Relaxed crystal structures

Co4Zn2N (Cmmm), relaxed in r2SCAN:
{"group": "Cmmm", "cell": {"a": 3.733, "b": 10.675, "c": 3.756}, "sites": [["N", "2a", 0, 0, 0], ["Co", "2b", 0.5, 0, 0], ["Co", "2d", 0, 0, 0.5], ["Co", "4i", 0, 0.178, 0], ["Zn", "4j", 0, 0.3369, 0.5]]}
